Relaxed structures from a DFT study of Gd in place of Hf paired with a vacancy of O at the 180° domain wall on (010) in polar orthorhombic (Pca21) HfO2

They can include metastable forms and reference structures, such as a clean host or a free molecule. Learned potentials proposed many of the starting structures, and made any amorphous part.

The defect with the wall at one place (GdHf71O143, charge +1), relaxed in r2SCAN+rVV10:
215
Lattice="5.0433 5.2312 0 -5.0433 5.2312 0 -0.0006 0.0002 45.3435" pbc="T T T"
O -1.274 1.564 0.012
O 1.237 3.789 0.011
O -3.792 6.319 0.004
O 1.251 6.319 0.004
O -1.274 6.795 0.012
O 1.237 9.02 0.012
Hf 0.068 2.535 1.225
Hf -2.461 5.332 1.222
Hf 2.582 5.332 1.222
Hf 0.068 7.766 1.225
O 1.789 1.894 2.241
O -0.73 5.958 2.237
O 4.314 5.958 2.237
O 1.789 7.125 2.241
O -0.805 3.379 2.832
O -3.325 4.474 2.832
O 1.718 4.474 2.832
O -0.805 8.61 2.832
Hf -2.53 2.769 3.886
Hf 2.513 2.769 3.886
Hf -0.01 5.082 3.882
Hf -0.01 10.313 3.882
O -1.255 1.412 4.868
O -3.776 6.434 4.869
O 1.267 6.434 4.869
O -1.255 6.644 4.869
O 1.27 3.828 5.245
O -1.251 4.019 5.245
O 3.793 4.019 5.245
O 1.27 9.059 5.245
Hf 0.01 2.45 6.219
Hf -2.512 5.393 6.221
Hf 2.531 5.393 6.221
Hf 0.01 7.681 6.219
O 1.827 1.915 7.215
O -0.694 5.925 7.215
O 4.349 5.925 7.215
O 1.827 7.146 7.215
O -0.684 3.305 7.919
O -3.205 4.531 7.919
O 1.838 4.531 7.919
O -0.684 8.537 7.919
Hf -2.498 2.772 8.893
Hf 2.545 2.772 8.893
Hf 0.023 5.061 8.891
Hf 0.022 10.293 8.891
O -1.241 1.396 9.89
O -3.762 6.433 9.89
O 1.281 6.433 9.89
O -1.242 6.627 9.89
O 1.293 3.807 10.264
O -1.228 4.022 10.264
O 3.815 4.022 10.264
O 1.293 9.038 10.264
Hf 0.014 2.452 11.227
Hf -2.509 5.372 11.232
Hf 2.535 5.372 11.232
Hf 0.014 7.683 11.227
O 1.723 1.829 12.314
O -0.796 5.995 12.315
O 4.247 5.995 12.316
O 1.724 7.06 12.313
O -0.689 3.338 12.885
O -3.207 4.488 12.891
O 1.836 4.487 12.89
O -0.688 8.569 12.885
Hf -2.397 2.684 13.883
Hf -4.928 5.123 13.888
Hf 0.115 5.123 13.887
Hf -2.396 7.916 13.882
O -1.256 1.436 15.133
O 1.321 3.654 15.117
O -1.197 4.134 15.127
O 3.845 4.135 15.126
O -1.255 6.667 15.132
O 1.32 8.885 15.117
O -3.78 6.352 15.156
O 1.263 6.351 15.152
Hf -0.027 2.669 16.308
Hf -2.556 5.105 16.312
Hf 2.487 5.105 16.309
Hf -0.027 7.9 16.308
O -1.762 3.294 17.35
O -4.281 4.465 17.355
O 0.767 4.462 17.356
O -1.76 8.527 17.351
O 0.8 1.832 17.967
O -1.717 5.931 17.963
O 3.329 5.932 17.963
O 0.805 7.058 17.96
Hf 0.03 0.11 18.974
Hf 0.034 5.338 18.975
Hf 2.557 7.643 18.971
Hf -2.49 7.654 18.973
O 1.297 3.779 19.995
O -1.225 3.967 19.984
O 3.813 3.983 19.987
O 1.294 9.008 19.981
O -1.256 1.354 20.383
O -3.776 6.395 20.371
O 1.271 6.392 20.36
O -1.253 6.586 20.363
Hf 0.024 2.726 21.319
Hf -2.504 5.009 21.292
Hf 2.546 5.024 21.326
Hf 0.022 7.962 21.301
O -1.8 3.263 22.336
O -4.316 4.486 22.331
O 0.726 4.481 22.328
O -1.797 8.494 22.323
O -1.812 5.867 23.019
O 0.729 7.111 23.008
O 0.684 1.874 23.062
O 3.231 5.856 23.098
Hf 0.034 0.089 24.006
Hf -0.013 5.37 23.956
Hf -2.494 7.595 23.972
Hf 2.547 7.624 24.003
O 1.305 3.786 24.965
O -1.224 3.947 25.004
O 1.285 8.995 24.996
O -1.236 9.142 24.996
O 1.248 6.399 25.324
O -3.746 6.346 25.368
O -1.236 6.619 25.372
O 3.773 6.512 25.55
Hf 2.443 4.954 26.193
Hf 0.052 2.725 26.362
Hf -2.425 5.024 26.369
Hf 0.071 7.978 26.364
O -3.985 4.279 27.432
O 0.793 4.476 27.352
O -1.615 3.233 27.467
O 3.472 3.714 27.561
O 0.889 1.88 27.934
O 1.003 6.96 27.93
O -1.664 6.096 27.952
Gd -0.037 0.097 29.026
Hf -0.01 5.418 29.064
Hf -2.559 7.739 29.119
Hf 2.375 7.926 29.136
O 1.119 3.859 30.008
O -1.385 4.174 30.068
O -1.398 1.53 30.216
O 3.596 4.041 30.181
O 1.152 9.069 30.196
O 1.175 6.498 30.422
O -1.298 6.692 30.4
O 1.243 1.339 30.5
Hf -0.11 2.811 31.424
Hf 2.384 5.118 31.465
Hf -2.608 5.156 31.492
Hf -0.138 8.049 31.525
O -1.907 3.352 32.401
O 0.599 4.569 32.395
O 3.124 3.365 32.483
O -4.42 4.59 32.45
O 0.629 1.975 33.125
O -1.85 5.999 33.128
O 3.193 6.008 33.065
O 0.659 7.168 33.133
Hf -0.069 0.222 34.142
Hf 2.464 7.736 34.132
Hf -0.058 5.435 34.151
Hf -2.601 7.727 34.168
O 1.179 3.884 35.086
O -1.339 4.057 35.078
O 3.704 4.065 35.091
O 1.187 9.108 35.083
O 1.197 1.264 35.491
O -1.327 1.442 35.47
O 1.207 6.496 35.481
O -1.315 6.66 35.489
Hf -0.07 2.824 36.479
Hf -2.586 5.102 36.475
Hf 2.458 5.108 36.478
Hf -0.06 8.058 36.472
O -1.89 3.344 37.432
O 3.153 3.343 37.432
O -4.408 4.58 37.436
O 0.631 4.581 37.433
O 0.643 1.961 38.149
O 3.173 5.967 38.146
O 0.647 7.189 38.145
O -1.879 5.961 38.151
Hf -0.053 5.433 39.15
Hf -2.572 7.72 39.148
Hf -0.05 0.201 39.151
Hf 2.47 7.719 39.151
O 1.205 3.865 40.11
O -1.316 4.052 40.109
O 3.728 4.053 40.109
O 1.205 9.095 40.111
O -1.304 1.444 40.491
O -3.824 6.472 40.491
O 1.219 6.472 40.489
O -1.303 6.676 40.49
Hf -0.031 2.8 41.486
Hf -2.553 5.112 41.484
Hf 2.489 5.112 41.483
Hf -0.032 8.031 41.487
O -1.769 3.401 42.52
O 3.274 3.401 42.519
O -4.289 4.511 42.519
O 0.754 4.511 42.519
O 0.694 1.926 43.124
O -1.824 5.986 43.12
O 3.219 5.986 43.12
O 0.695 7.157 43.123
Hf -0.099 0.116 44.146
Hf 2.43 2.549 44.149
Hf -0.099 5.347 44.146
Hf 2.43 7.781 44.148
O -1.288 4.094 45.337
O 3.756 4.094 45.337

The defect with the wall at one place (GdHf71O143, charge +1), relaxed in r2SCAN+rVV10:
215
Lattice="5.0433 5.2312 0 -5.0433 5.2312 0 -0.0006 0.0002 45.3435" pbc="T T T"
O 1.243 3.767 0.017
O -1.279 4.089 0.018
O 3.765 4.09 0.021
O 1.243 8.998 0.017
Hf 0.006 2.532 1.171
Hf -2.515 5.325 1.173
Hf 2.525 5.326 1.17
Hf 0.005 7.761 1.172
O 1.73 1.891 2.229
O -0.786 5.96 2.222
O 4.246 5.97 2.233
O 1.731 7.126 2.227
O -0.815 3.365 2.835
O -3.337 4.489 2.833
O 1.704 4.492 2.829
O -0.818 8.597 2.833
Hf -2.556 2.765 3.835
Hf 2.478 2.772 3.837
Hf -0.04 5.086 3.837
Hf -0.043 10.317 3.832
O -1.294 1.418 4.887
O -3.832 6.435 4.864
O 1.222 6.44 4.864
O -1.306 6.646 4.852
O 1.25 3.823 5.23
O -1.265 4.028 5.245
O 3.778 4.041 5.245
O 1.255 9.057 5.231
Hf -0.022 2.464 6.187
Hf -2.558 5.387 6.167
Hf 2.494 5.407 6.192
Hf -0.021 7.699 6.169
O 1.784 1.898 7.196
O -0.766 5.954 7.189
O 1.773 7.154 7.222
O 4.255 5.979 7.312
O -0.706 3.292 7.932
O -3.215 4.517 7.923
O 1.777 4.524 7.872
O -0.7 8.557 7.894
Hf 2.55 2.779 8.814
Hf -0.037 5.099 8.808
Hf -2.504 2.774 8.886
Hf 0.033 10.296 8.897
O 1.259 6.431 9.814
O -3.783 6.486 9.861
O -1.256 6.681 9.882
O -1.247 1.398 10.242
O 1.273 3.853 10.184
O -1.244 4.067 10.221
O 3.78 4.086 10.249
O 1.273 9.034 10.261
Hf 0.077 2.619 11.21
Hf 2.356 5.336 11.15
Hf -2.518 5.393 11.229
Hf 0.004 7.671 11.259
O -0.717 5.888 12.207
O 1.555 1.715 12.348
O 1.801 7.025 12.259
O -3.133 4.401 12.848
O 1.7 4.421 12.838
O -0.896 8.578 12.779
O -0.736 3.127 12.942
Gd 0.03 10.334 13.939
Hf -2.57 2.75 13.983
Hf 2.466 2.769 14.001
Hf -0.053 5.047 13.968
O 1.231 6.414 14.895
O -1.251 6.61 14.856
O -1.317 1.432 14.968
O -3.725 6.523 15.024
O 1.195 3.858 15.285
O -1.306 4.013 15.282
O 1.24 9.051 15.33
O 3.685 3.915 15.352
Hf -0.024 2.45 16.33
Hf -2.533 5.402 16.34
Hf 2.495 5.391 16.314
Hf -0.041 7.673 16.31
O 1.795 1.927 17.324
O -0.718 5.914 17.258
O 4.33 5.903 17.262
O 1.793 7.152 17.267
O -0.752 3.319 17.986
O -3.257 4.535 17.996
O 1.778 4.532 17.988
O -0.722 8.53 18.005
Hf -2.572 2.778 18.992
Hf 2.486 2.787 19.013
Hf -0.041 5.06 19.001
Hf -0.038 10.292 18.998
O -1.294 1.391 19.932
O 1.227 6.453 19.939
O -1.291 6.617 19.938
O -3.817 6.451 19.952
O 1.212 3.846 20.346
O -1.307 4.001 20.343
O 1.216 9.07 20.344
O 3.74 4.009 20.353
Hf -0.042 2.444 21.325
Hf -2.561 5.397 21.326
Hf 2.482 5.404 21.327
Hf -0.039 7.677 21.327
O 1.79 1.929 22.292
O -0.732 5.92 22.291
O 4.308 5.923 22.293
O 1.789 7.16 22.291
O -0.736 3.309 23.008
O -3.259 4.539 23.009
O 1.787 4.54 23.009
O -0.734 8.54 23.01
Hf -2.559 2.781 24.002
Hf 2.484 2.781 24.001
Hf -0.037 5.067 24.002
Hf -0.038 10.299 24.002
O -1.295 1.403 24.971
O -3.817 6.446 24.971
O 1.227 6.446 24.97
O -1.295 6.634 24.971
O 1.22 3.823 25.35
O -1.302 4.026 25.35
O 3.741 4.027 25.351
O 1.22 9.054 25.351
Hf -0.051 2.464 26.339
Hf -2.573 5.385 26.338
Hf 2.47 5.386 26.338
Hf -0.052 7.695 26.338
O 1.682 1.861 27.384
O -0.839 5.989 27.384
O 4.204 5.989 27.385
O 1.682 7.092 27.384
O -0.767 3.341 27.982
O -3.289 4.509 27.982
O 1.754 4.508 27.982
O -0.767 8.572 27.982
Hf -2.494 2.708 29.001
Hf 2.55 2.708 29.001
Hf 0.028 5.143 29
Hf 0.029 10.374 29
O -1.31 1.463 30.214
O 1.214 3.688 30.213
O -1.308 4.163 30.213
O 3.736 4.163 30.213
O -3.832 6.388 30.213
O 1.211 6.388 30.213
O -1.31 6.694 30.214
O 1.214 8.919 30.213
Hf -0.124 2.708 31.423
Hf -2.645 5.144 31.423
Hf 2.398 5.144 31.423
Hf -0.124 7.939 31.423
O -1.849 3.344 32.445
O 3.195 3.344 32.445
O 0.673 4.51 32.444
O 0.673 9.741 32.444
O 0.742 1.863 33.041
O -1.78 5.991 33.041
O 3.263 5.991 33.041
O 0.742 7.094 33.041
Hf -0.046 0.155 34.084
Hf -0.046 5.387 34.084
Hf -2.568 7.698 34.085
Hf 2.475 7.698 34.085
O 1.205 3.824 35.077
O -1.316 4.03 35.077
O 3.727 4.03 35.077
O 1.205 9.055 35.077
O -1.325 1.408 35.454
O -3.847 6.446 35.454
O 1.196 6.446 35.453
O -1.325 6.639 35.453
Hf -0.058 2.782 36.422
Hf -2.58 5.072 36.422
Hf 2.463 5.072 36.422
Hf -0.059 8.013 36.422
O -1.872 3.319 37.425
O 3.171 3.319 37.425
O 0.65 4.535 37.425
O 0.65 9.767 37.425
O 0.638 1.926 38.128
O -1.883 5.928 38.128
O 3.16 5.928 38.128
O 0.638 7.157 38.128
Hf -0.066 0.168 39.095
Hf -0.066 5.399 39.095
Hf -2.588 7.687 39.095
Hf 2.456 7.687 39.095
O 1.204 3.831 40.102
O -1.318 4.024 40.102
O 3.725 4.024 40.102
O 1.204 9.062 40.102
O -1.335 1.422 40.474
O -3.857 6.433 40.474
O 1.186 6.433 40.474
O -1.335 6.653 40.474
Hf -0.05 2.771 41.434
Hf -2.572 5.083 41.434
Hf 2.472 5.084 41.435
Hf -0.05 8.002 41.434
O -1.75 3.401 42.531
O -4.272 4.453 42.531
O 0.772 4.453 42.531
O -1.75 8.633 42.531
O 0.655 1.884 43.097
O -1.867 5.97 43.096
O 3.177 5.97 43.097
O 0.656 7.115 43.096
Hf 2.368 2.53 44.088
Hf -0.153 5.326 44.088
Hf 4.891 5.326 44.09
Hf 2.369 7.761 44.089
O -1.355 1.556 45.334
O -3.878 6.301 45.336
O 1.166 6.302 45.333
O -1.356 6.788 45.333

The defect with the wall at one place (GdHf71O143, charge +1), relaxed in r2SCAN+rVV10:
215
Lattice="5.0433 5.2312 0 -5.0433 5.2312 0 -0.0006 0.0002 45.3435" pbc="T T T"
O -1.284 1.547 0.003
O 1.256 3.771 0.015
O -1.284 6.779 0.003
O 1.256 9.002 0.015
Hf 0.067 2.517 1.204
Hf -2.464 5.314 1.2
Hf 2.579 5.314 1.199
Hf 0.067 7.748 1.204
O 1.789 1.875 2.231
O -0.729 5.937 2.226
O 4.314 5.937 2.226
O 1.789 7.106 2.231
O -0.79 3.353 2.829
O -3.309 4.461 2.829
O 1.734 4.461 2.829
O -0.79 8.584 2.829
Hf -2.524 2.75 3.866
Hf 2.52 2.75 3.866
Hf -0.003 5.063 3.861
Hf -0.002 10.294 3.861
O -1.253 1.391 4.861
O -3.774 6.416 4.862
O 1.269 6.416 4.861
O -1.253 6.622 4.861
O 1.281 3.807 5.239
O -1.24 4 5.238
O 3.804 4 5.238
O 1.281 9.038 5.239
Hf 0.016 2.43 6.2
Hf -2.507 5.372 6.201
Hf 2.537 5.372 6.202
Hf 0.016 7.662 6.2
O -0.69 5.907 7.208
O 4.352 5.908 7.21
O -3.214 7.122 7.21
O 1.83 7.123 7.209
O -0.673 3.283 7.911
O -3.192 4.512 7.912
O 1.85 4.512 7.911
O -0.672 8.515 7.912
Hf -2.486 2.751 8.873
Hf 2.557 2.752 8.873
Hf 0.033 5.04 8.871
Hf 0.035 10.272 8.872
O -1.234 1.376 9.888
O -3.756 6.411 9.889
O 1.287 6.411 9.883
O -1.236 6.607 9.884
O 1.308 3.781 10.255
O -1.212 4.004 10.257
O 3.831 4.006 10.258
O 1.309 9.013 10.257
Hf 0.025 2.433 11.212
Hf -2.497 5.349 11.215
Hf 2.542 5.351 11.212
Hf 0.024 7.662 11.21
O 1.716 1.79 12.322
O -0.797 5.981 12.312
O 4.231 5.99 12.328
O 1.719 7.028 12.313
O -0.674 3.316 12.878
O -3.192 4.454 12.879
O 1.843 4.455 12.871
O -0.675 8.554 12.873
Hf -2.375 2.653 13.865
Hf -4.904 5.103 13.859
Hf 0.135 5.102 13.866
Hf -2.383 7.905 13.862
O 1.353 3.641 15.118
O -1.172 4.117 15.119
O 3.868 4.134 15.114
O 1.267 6.327 15.136
O -1.259 6.655 15.125
O 1.347 8.863 15.109
O -1.266 1.432 15.173
O -3.787 6.332 15.152
Hf -0.006 2.661 16.304
Hf -2.547 5.083 16.275
Hf 2.512 5.106 16.309
Hf -0.015 7.885 16.279
O 0.791 4.445 17.349
O -1.735 8.527 17.342
O -1.733 3.293 17.37
O -4.253 4.449 17.358
O -1.707 5.934 17.918
O 0.841 7.044 17.907
O 0.788 1.814 17.974
O 3.329 5.908 18.022
Hf 0.003 5.342 18.92
Hf -2.472 7.618 18.939
Hf 0.052 0.061 18.979
Hf 2.564 7.636 18.978
O 1.316 3.76 19.967
O -1.217 3.972 20.003
O 1.287 8.959 20.005
O -1.229 9.166 19.997
O -3.741 6.32 20.332
O 1.246 6.369 20.273
O -1.23 6.633 20.328
O 3.769 6.533 20.527
Hf 2.445 4.965 21.188
Hf 0.064 2.717 21.346
Hf -2.42 5.034 21.357
Hf 0.073 7.955 21.36
O 0.826 4.445 22.355
O -1.57 3.252 22.468
O -3.941 4.242 22.454
O 3.506 3.72 22.555
O 0.927 1.845 22.896
O -1.608 6.124 22.906
O 1.077 6.912 22.875
Gd -0.036 0.093 24.006
Hf 0.005 5.408 24.042
Hf -2.552 7.744 24.097
Hf 2.379 7.938 24.101
O 1.121 3.849 24.994
O -1.382 4.186 25.052
O -1.393 1.541 25.188
O 3.595 4.048 25.169
O 1.152 9.064 25.182
O 1.176 6.496 25.394
O -1.295 6.699 25.372
O 1.247 1.337 25.478
Hf -0.112 2.808 26.404
Hf 2.381 5.121 26.448
Hf -2.608 5.157 26.472
Hf -0.139 8.049 26.507
O -1.905 3.353 27.384
O -4.418 4.589 27.435
O 0.6 4.568 27.378
O 3.125 3.366 27.468
O 3.197 6.009 28.046
O 0.631 1.973 28.106
O -1.847 6.001 28.108
O 0.663 7.166 28.113
Hf -0.068 0.221 29.123
Hf -0.058 5.435 29.131
Hf -2.6 7.726 29.149
Hf 2.464 7.736 29.112
O 1.179 3.884 30.067
O -1.338 4.055 30.059
O 3.705 4.064 30.073
O 1.187 9.108 30.064
O 1.196 1.264 30.475
O -1.329 1.44 30.453
O 1.206 6.497 30.464
O -1.316 6.657 30.472
Hf -0.072 2.825 31.459
Hf -2.588 5.098 31.455
Hf 2.455 5.106 31.457
Hf -0.062 8.058 31.452
O -1.899 3.337 32.408
O 3.143 3.336 32.408
O -4.417 4.584 32.412
O 0.622 4.584 32.409
O 0.637 1.963 33.136
O -1.884 5.955 33.138
O 3.168 5.961 33.133
O 0.641 7.192 33.132
Hf -0.046 0.205 34.133
Hf -0.049 5.437 34.132
Hf -2.569 7.712 34.13
Hf 2.474 7.711 34.132
O 1.209 3.876 35.072
O -1.312 4.037 35.073
O 3.732 4.038 35.073
O 1.21 9.106 35.074
O -1.303 1.421 35.483
O -3.823 6.491 35.483
O 1.22 6.491 35.481
O -1.302 6.652 35.483
Hf -0.042 2.816 36.455
Hf -2.564 5.092 36.453
Hf 2.478 5.092 36.453
Hf -0.043 8.047 36.455
O -1.871 3.334 37.424
O 3.172 3.334 37.423
O -4.391 4.571 37.424
O 0.652 4.571 37.424
O 0.653 1.953 38.143
O -1.867 5.949 38.142
O 3.176 5.948 38.142
O 0.653 7.184 38.142
Hf -0.04 0.191 39.13
Hf -0.04 5.422 39.13
Hf -2.561 7.707 39.128
Hf 2.482 7.707 39.128
O 1.221 3.854 40.102
O -1.299 4.04 40.102
O 3.744 4.04 40.102
O 1.221 9.085 40.102
O -1.297 1.434 40.482
O -3.818 6.459 40.482
O 1.225 6.459 40.482
O -1.297 6.665 40.482
Hf -0.021 2.788 41.466
Hf -2.543 5.099 41.462
Hf 2.501 5.099 41.462
Hf -0.02 8.02 41.466
O -1.75 3.395 42.516
O -4.269 4.492 42.515
O 0.774 4.492 42.515
O -1.75 8.626 42.516
O 0.696 1.913 43.114
O -1.822 5.976 43.108
O 3.221 5.976 43.108
O 0.696 7.144 43.114
Hf 2.43 2.535 44.127
Hf -0.102 5.334 44.122
Hf 4.941 5.334 44.122
Hf 2.43 7.767 44.127
O -1.27 4.078 45.333
O 3.773 4.078 45.333
O -3.802 6.302 45.336
O 1.242 6.302 45.336

The defect with the wall at one place (GdHf71O143, charge +1), relaxed in r2SCAN+rVV10:
215
Lattice="5.0433 5.2312 0 -5.0433 5.2312 0 -0.0006 0.0002 45.3435" pbc="T T T"
O -1.294 1.559 0.001
O 1.234 3.782 0
O -1.286 4.093 0.013
O 3.757 4.093 0.013
O -3.818 6.316 0.007
O 1.225 6.316 0.007
O -1.294 6.79 0.001
O 1.234 9.013 0
Hf 0.038 2.546 1.213
Hf -2.478 5.339 1.215
Hf 2.565 5.339 1.215
Hf 0.038 7.777 1.213
O 1.764 1.915 2.238
O -0.759 5.982 2.241
O 4.284 5.982 2.241
O 1.764 7.146 2.238
O -0.828 3.394 2.837
O -3.351 4.502 2.838
O 1.693 4.502 2.838
O -0.828 8.626 2.838
Hf -2.566 2.793 3.878
Hf 2.477 2.793 3.878
Hf -0.044 5.103 3.881
Hf -0.044 10.334 3.881
O -1.299 1.436 4.876
O -3.821 6.464 4.876
O 1.222 6.464 4.876
O -1.299 6.667 4.876
O 1.233 3.854 5.253
O -1.289 4.046 5.254
O 3.754 4.046 5.254
O 1.233 9.085 5.253
Hf -0.037 2.481 6.222
Hf -2.558 5.423 6.221
Hf 2.485 5.423 6.221
Hf -0.037 7.712 6.222
O 1.783 1.95 7.221
O -0.74 5.955 7.221
O 4.304 5.955 7.221
O 1.783 7.181 7.221
O -0.738 3.334 7.937
O -3.26 4.574 7.938
O 1.783 4.574 7.937
O -0.737 8.565 7.938
Hf -2.569 2.818 8.9
Hf 2.475 2.818 8.9
Hf -0.046 5.093 8.901
Hf -0.047 10.324 8.901
O 1.204 1.26 9.887
O -1.317 1.422 9.887
O 1.204 6.491 9.889
O -1.317 6.653 9.888
O 1.221 3.872 10.292
O -1.301 4.042 10.293
O 3.742 4.041 10.293
O 1.221 9.104 10.295
Hf -0.053 2.482 11.23
Hf -2.574 5.435 11.23
Hf 2.469 5.433 11.231
Hf -0.053 7.714 11.232
O 1.769 1.956 12.24
O -0.753 5.964 12.243
O 4.294 5.962 12.24
O 1.772 7.187 12.243
O -0.739 3.341 12.96
O -3.257 4.589 12.966
O 1.787 4.583 12.961
O -0.729 8.564 12.965
Hf -2.568 2.83 13.907
Hf 2.475 2.817 13.913
Hf -0.047 5.094 13.911
Hf -0.045 10.335 13.912
O 1.197 1.26 14.922
O -1.321 1.444 14.903
O 1.2 6.495 14.919
O -1.323 6.654 14.927
O 1.221 3.863 15.298
O -1.296 4.061 15.323
O 3.744 4.053 15.303
O 1.228 9.1 15.323
Hf 2.469 5.435 16.232
Hf -0.05 7.715 16.235
Hf -0.069 2.501 16.253
Hf -2.586 5.426 16.267
O 1.703 1.93 17.288
O -0.815 6.019 17.338
O 4.254 5.994 17.259
O 1.717 7.16 17.325
O 1.754 4.573 17.916
O -0.729 8.613 17.933
O -0.774 3.368 17.997
O -3.239 4.589 18.009
Hf 2.566 2.799 18.858
Hf -0.01 5.089 18.936
Hf -0.044 10.372 18.916
Hf -2.562 2.783 18.959
O -1.287 1.452 19.958
O 1.27 3.737 20.139
O -3.842 6.44 20.051
O 1.213 6.398 20.119
O -1.303 6.706 20.063
O 3.713 4.168 20.227
O 1.159 8.991 20.279
O -1.261 4.092 20.442
Hf 0.026 2.515 21.243
Hf 2.373 5.265 21.394
Hf -2.617 5.362 21.352
Hf -0.126 7.775 21.363
O 0.835 4.244 22.455
O -1.377 1.428 22.553
O 1.299 1.609 22.593
O -1.36 8.909 22.629
O -1.298 6.227 22.689
O 1.135 6.792 22.738
O -3.244 4.098 22.761
Gd -4.999 5.261 23.913
Hf 0.078 5.33 24.019
Hf -2.434 7.722 24.06
Hf 2.451 7.731 24.07
O -1.306 4.04 24.866
O 1.237 3.755 24.994
O 3.709 3.986 25.156
O 1.234 8.91 25.211
O -1.273 1.414 25.339
O 1.305 6.393 25.281
O -1.195 6.61 25.294
O -3.685 6.48 25.358
Hf 0.007 2.72 26.382
Hf -2.542 5.038 26.4
Hf 2.512 5.075 26.434
Hf -0.077 7.985 26.489
O -1.785 3.309 27.349
O 0.682 4.534 27.328
O -4.328 4.538 27.417
O -1.831 8.558 27.451
O -1.765 5.956 28.024
O 0.728 1.903 28.068
O 3.268 5.943 28.072
O 0.774 7.105 28.061
Hf 0.007 0.157 29.113
Hf 0.015 5.376 29.078
Hf -2.524 7.662 29.122
Hf 2.549 7.683 29.085
O 1.249 3.827 30.032
O -1.269 4.01 30.03
O 1.257 9.049 30.044
O 3.776 4.009 30.057
O -1.253 1.395 30.442
O -3.774 6.444 30.448
O 1.274 6.445 30.427
O -1.245 6.603 30.428
Hf -0.003 2.783 31.437
Hf -2.521 5.046 31.436
Hf 2.518 5.06 31.434
Hf 0 8.005 31.429
O -1.831 3.293 32.391
O -4.355 4.536 32.392
O 0.684 4.543 32.388
O -1.84 8.52 32.388
O 0.694 1.917 33.113
O -1.825 5.918 33.112
O 3.219 5.918 33.113
O 0.7 7.145 33.111
Hf 0.001 0.162 34.113
Hf 0 5.395 34.115
Hf -2.522 7.674 34.113
Hf 2.521 7.672 34.117
O 1.25 3.836 35.058
O -1.272 4.003 35.059
O 3.772 4.003 35.059
O 1.251 9.066 35.061
O -1.26 1.384 35.465
O -3.782 6.454 35.464
O 1.262 6.455 35.465
O -1.259 6.616 35.464
Hf -0.007 2.783 36.443
Hf -2.528 5.058 36.445
Hf 2.515 5.058 36.445
Hf -0.007 8.014 36.444
O -1.836 3.303 37.415
O -4.359 4.54 37.415
O 0.684 4.54 37.414
O -1.837 8.534 37.415
O 0.681 1.921 38.131
O -1.841 5.924 38.132
O 3.202 5.923 38.132
O 0.681 7.153 38.132
Hf -0.021 0.164 39.123
Hf -0.021 5.395 39.123
Hf -2.543 7.683 39.124
Hf 2.5 7.683 39.123
O 1.234 3.829 40.099
O -1.288 4.021 40.1
O 3.755 4.021 40.099
O 1.234 9.06 40.099
O -1.283 1.412 40.477
O -3.805 6.438 40.476
O 1.238 6.438 40.476
O -1.283 6.643 40.476
Hf -0.014 2.772 41.464
Hf -2.535 5.081 41.466
Hf 2.508 5.081 41.466
Hf -0.014 8.003 41.464
O -1.746 3.377 42.518
O -4.269 4.476 42.518
O 0.775 4.476 42.518
O -1.746 8.609 42.518
O 0.696 1.892 43.11
O -1.828 5.961 43.113
O 3.216 5.961 43.113
O 0.696 7.123 43.11
Hf 2.414 2.535 44.128
Hf -0.102 5.329 44.131
Hf 4.941 5.329 44.131
Hf 2.414 7.767 44.128
